Relaxed crystal structures

Zn2Ni2O3(O2) (P63/mmc), relaxed in r2SCAN+U:
{"group": "P6_3/mmc", "cell": {"a": 3.005, "c": 22.084}, "sites": [["Zn", "4f", "1/3", "2/3", 0.1923], ["Ni", "4f", "1/3", "2/3", 0.0781], ["O", "2b", 0, 0, 0.25], ["O", "4e", 0, 0, 0.033], ["O", "4f", "1/3", "2/3", 0.6346]]}

Zn2Ni2O3(O2) (R-3m), relaxed in r2SCAN+U:
{"group": "R-3m", "cell": {"a": 3.044, "c": 32.259}, "sites": [["O", "3a", 0, 0, 0], ["Ni", "6c", 0, 0, 0.3701], ["O", "6c", 0, 0, 0.26], ["Zn", "6c", 0, 0, 0.1117], ["O", "6c", 0, 0, 0.4773]]}

Zn2Ni2O3(O2) (C2/m), relaxed in r2SCAN+U:
{"group": "C2/m", "cell": {"a": 5.19, "b": 14.366, "c": 5.094, "beta": 108.68}, "sites": [["Ni", "2a", 0, 0, 0], ["Ni", "2d", 0.5, 0, 0.5], ["Ni", "4g", 0, 0.4013, 0], ["Zn", "4g", 0, 0.1947, 0], ["Zn", "4h", 0, 0.2983, 0.5], ["O", "4i", 0.2986, 0, 0.7918], ["O", "8j", 0.2742, 0.098, 0.2198], ["O", "8j", 0.2895, 0.196, 0.7674]]}

Zn2Ni2O3(O2) (Cmm2), relaxed in r2SCAN+U:
{"group": "Cmm2", "cell": {"a": 5.754, "b": 43.278, "c": 5.725}, "sites": [["Zn", "2a", 0, 0, 0], ["Zn", "2a", 0, 0, 0.4961], ["Zn", "4e", 0, 0.1763, 0.7479], ["Zn", "4e", 0, 0.2252, 0.2472], ["Zn", "4e", 0, 0.3735, 0.7466], ["Zn", "8f", 0.242, 0.4451, 0.2497], ["Zn", "8f", 0.2442, 0.4466, 0.7468], ["Ni", "2b", 0, 0.5, 0.4969], ["Ni", "2b", 0, 0.5, 0.9997], ["Ni", "4c", 0.25, 0.25, 0.7473], ["Ni", "4e", 0, 0.1031, 0.4986], ["Ni", "4e", 0, 0.103, 0.9977], ["Ni", "4e", 0, 0.2993, 0.497], ["Ni", "4e", 0, 0.2994, 0.9974], ["Ni", "8f", 0.2491, 0.3488, 0.2474], ["O", "4d", 0.2518, 0, 0.7516], ["O", "4d", 0.2526, 0, 0.2447], ["O", "4e", 0, 0.0505, 0.4968], ["O", "4e", 0, 0.0522, 1], ["O", "4e", 0, 0.1503, 0.0284], ["O", "4e", 0, 0.1501, 0.4681], ["O", "4e", 0, 0.2515, 0.5269], ["O", "4e", 0, 0.2515, 0.9676], ["O", "4e", 0, 0.347, 0.0265], ["O", "4e", 0, 0.347, 0.4669], ["O", "4e", 0, 0.4523, 0.4975], ["O", "4e", 0, 0.456, 0.9989], ["O", "8f", 0.2141, 0.1026, 0.2481], ["O", "8f", 0.2199, 0.1009, 0.7484], ["O", "8f", 0.22, 0.2977, 0.7472], ["O", "8f", 0.2199, 0.3008, 0.2472]]}

Zn2Ni2O3(O2) (C2/m), relaxed in r2SCAN+U:
{"group": "C2/m", "cell": {"a": 5.914, "b": 40.734, "c": 5.884, "beta": 89.81}, "sites": [["Ni", "4i", 0.0002, 0, 0.2522], ["Zn", "4i", 0.4999, 0, 0.2527], ["O", "4i", 0.2542, 0, 1.0022], ["O", "4i", 0.2529, 0, 0.5021], ["Zn", "8j", 0.2404, 0.054, -0.0014], ["Zn", "8j", 0.2379, 0.0556, 0.4992], ["O", "8j", 0.0001, 0.0478, 0.2515], ["O", "8j", 0.5002, 0.0549, 0.2542], ["Ni", "8j", 0.4977, 0.1045, 0.2471], ["O", "8j", 0.2807, 0.103, 0.014], ["O", "8j", 0.2848, 0.1057, 0.5221], ["Zn", "4g", 0, 0.1281, 0], ["Ni", "8j", 0.2497, 0.1525, 0.5003], ["O", "8j", 0.9805, 0.1552, 0.2755], ["O", "8j", 0.4799, 0.1512, 0.2767], ["Zn", "4g", 0, 0.3228, 0], ["Ni", "8j", -0.0002, 0.2013, 0.2504], ["O", "8j", 0.225, 0.2038, 0.9794], ["O", "8j", 0.2244, 0.199, 0.4796], ["Zn", "4h", 0, 0.2747, 0.5], ["Ni", "4e", 0.25, 0.25, 0], ["O", "8j", 0.0202, 0.2476, 0.2257]]}

Zn2Ni2O3(O2) (C2/m), relaxed in r2SCAN+U:
{"group": "C2/m", "cell": {"a": 5.112, "b": 14.626, "c": 5.177, "beta": 111.59}, "sites": [["Zn", "4i", 0.1431, 0, 0.3336], ["Ni", "4g", 0, 0.4006, 0], ["Ni", "4g", 0, 0.1986, 0], ["Zn", "4h", 0, 0.3005, 0.5], ["O", "4i", 0.2688, 0, 0.7505], ["O", "8j", 0.2637, 0.1099, 0.2067], ["O", "8j", 0.2733, 0.2082, 0.7743]]}

Zn2Ni2O3(O2) (P-1), relaxed in r2SCAN+U:
{"group": "P-1", "cell": {"a": 5.13, "b": 7.658, "c": 5.199, "alpha": 81.44, "beta": 112.05, "gamma": 107.97}, "sites": [["Zn", "2i", 0.1435, 0.0011, 0.3331], ["Zn", "2i", 0.2945, 0.6017, 0.4987], ["Ni", "2i", 0.6061, 0.1996, 0.0083], ["Ni", "2i", 0.1985, 0.3976, 0.0036], ["O", "2i", 0.2665, 0.9962, 0.7504], ["O", "2i", 0.386, 0.2218, 0.2216], ["O", "2i", 0.8574, 0.2176, 0.8074], ["O", "2i", 0.9486, 0.4191, 0.236], ["O", "2i", 0.4885, 0.411, 0.7858]]}

Zn2Ni2O3(O2) (Cm), relaxed in r2SCAN+U:
{"group": "Cm", "cell": {"a": 5.913, "b": 40.707, "c": 5.894, "beta": 89.2}, "sites": [["Ni", "2a", 0, 0, 0.252], ["Ni", "2a", -0.0002, 0, 0.7483], ["Zn", "2a", 0.5008, 0, 0.2525], ["Zn", "2a", 0.5016, 0, 0.7472], ["O", "2a", 0.241, 0, 0.0167], ["O", "2a", 0.7393, 0, 0.003], ["O", "2a", 0.2598, 0, 0.4975], ["O", "2a", 0.7599, 0, 0.4842], ["Zn", "4b", 0.2394, 0.0543, 0.9968], ["Zn", "4b", 0.7588, 0.054, 0.9982], ["Zn", "4b", 0.2401, 0.055, 0.5032], ["Zn", "4b", 0.7643, 0.0562, 0.5036], ["O", "4b", -0.0002, 0.0462, 0.2509], ["O", "4b", 0.0005, 0.0498, 0.748], ["O", "4b", 0.4995, 0.0579, 0.2585], ["O", "4b", 0.5009, 0.0516, 0.749], ["Ni", "4b", 0.4983, 0.1049, 0.249], ["Ni", "4b", 0.5008, 0.1045, 0.754], ["O", "4b", 0.2812, 0.1031, 0.0169], ["O", "4b", 0.7171, 0.1032, 0.0124], ["O", "4b", 0.2846, 0.1058, 0.4876], ["O", "4b", 0.7148, 0.1058, 0.4764], ["Zn", "4b", -0.0001, 0.1282, 0.0072], ["Ni", "4b", 0.2531, 0.1524, 0.4956], ["Ni", "4b", 0.7526, 0.1528, 0.5001], ["O", "4b", 0.9861, 0.1556, 0.2782], ["O", "4b", 0.0199, 0.1545, 0.726], ["O", "4b", 0.4877, 0.1505, 0.2682], ["O", "4b", 0.5162, 0.1528, 0.7139], ["Zn", "4b", 0.0034, 0.3226, -0.0081], ["Ni", "4b", 0.0034, 0.2016, 0.2525], ["Ni", "4b", 0.0037, 0.2011, 0.752], ["O", "4b", 0.2267, 0.2038, 0.9803], ["O", "4b", 0.7773, 0.2038, 0.0239], ["O", "4b", 0.2301, 0.1987, 0.4805], ["O", "4b", 0.7818, 0.1994, 0.5232], ["Zn", "4b", 0.0042, 0.2747, 0.5034], ["Ni", "4b", 0.253, 0.25, 0.0021], ["O", "4b", 0.0222, 0.2478, 0.2281], ["O", "4b", 0.9845, 0.2476, 0.7769]]}

Zn2Ni2O3(O2) (P-1), relaxed in r2SCAN+U:
{"group": "P-1", "cell": {"a": 5.852, "b": 5.809, "c": 10.759, "alpha": 82.04, "beta": 83.62, "gamma": 90.22}, "sites": [["Ni", "1a", 0, 0, 0], ["Ni", "1d", 0.5, 0, 0], ["O", "2i", 0.7698, 0.2303, 0.0104], ["O", "2i", 0.7522, 0.7844, 0.0123], ["Zn", "2i", 0.2224, 0.4625, 0.0953], ["Ni", "2i", 0.7111, 0.2072, 0.187], ["Ni", "2i", 0.7088, 0.7046, 0.1898], ["O", "2i", 0.9111, 0.9575, 0.1965], ["O", "2i", 0.4841, 0.9861, 0.1775], ["O", "2i", 0.9334, 0.4333, 0.2018], ["O", "2i", 0.4999, 0.455, 0.183], ["Zn", "2i", 0.9066, 0.9024, 0.394], ["Zn", "2i", 0.3837, 0.9085, 0.3657], ["Zn", "2i", 0.3912, 0.4057, 0.3779], ["Ni", "2i", 0.9051, 0.4005, 0.393], ["O", "2i", 0.6527, 0.1599, 0.3643], ["O", "2i", 0.6498, 0.6573, 0.3697], ["O", "2i", 0.1585, 0.1476, 0.414], ["O", "2i", 0.1556, 0.6455, 0.4138]]}

Zn2Ni2O3(O2) (Pc), relaxed in r2SCAN+U:
{"group": "Pc", "cell": {"a": 21.948, "b": 3.039, "c": 5.591, "beta": 93.39}, "sites": [["Zn", "2a", 0, 0.1376, 0], ["Zn", "2a", 0.1228, 0.2777, 0.3567], ["Zn", "2a", 0.5401, 0.2323, 0.4526], ["Zn", "2a", 0.6632, 0.3149, 0.1543], ["Ni", "2a", 0.2512, 0.2481, 0.7117], ["Ni", "2a", 0.4114, 0.2513, 0.7485], ["Ni", "2a", 0.7833, 0.0209, 0.4909], ["Ni", "2a", 0.884, 0.4511, 0.2746], ["O", "2a", 0.0883, 0.2215, 0.0261], ["O", "2a", 0.2105, 0.2543, 0.3713], ["O", "2a", 0.2993, 0.2503, 0.0555], ["O", "2a", 0.3634, 0.2494, 0.0702], ["O", "2a", 0.4519, 0.2473, 0.4269], ["O", "2a", 0.5735, 0.2681, 0.137], ["O", "2a", 0.6937, 0.1834, 0.4791], ["O", "2a", 0.7977, 0.4952, 0.2424], ["O", "2a", 0.8785, 0.0747, 0.0046], ["O", "2a", 0.9706, 0.3647, 0.3004]]}
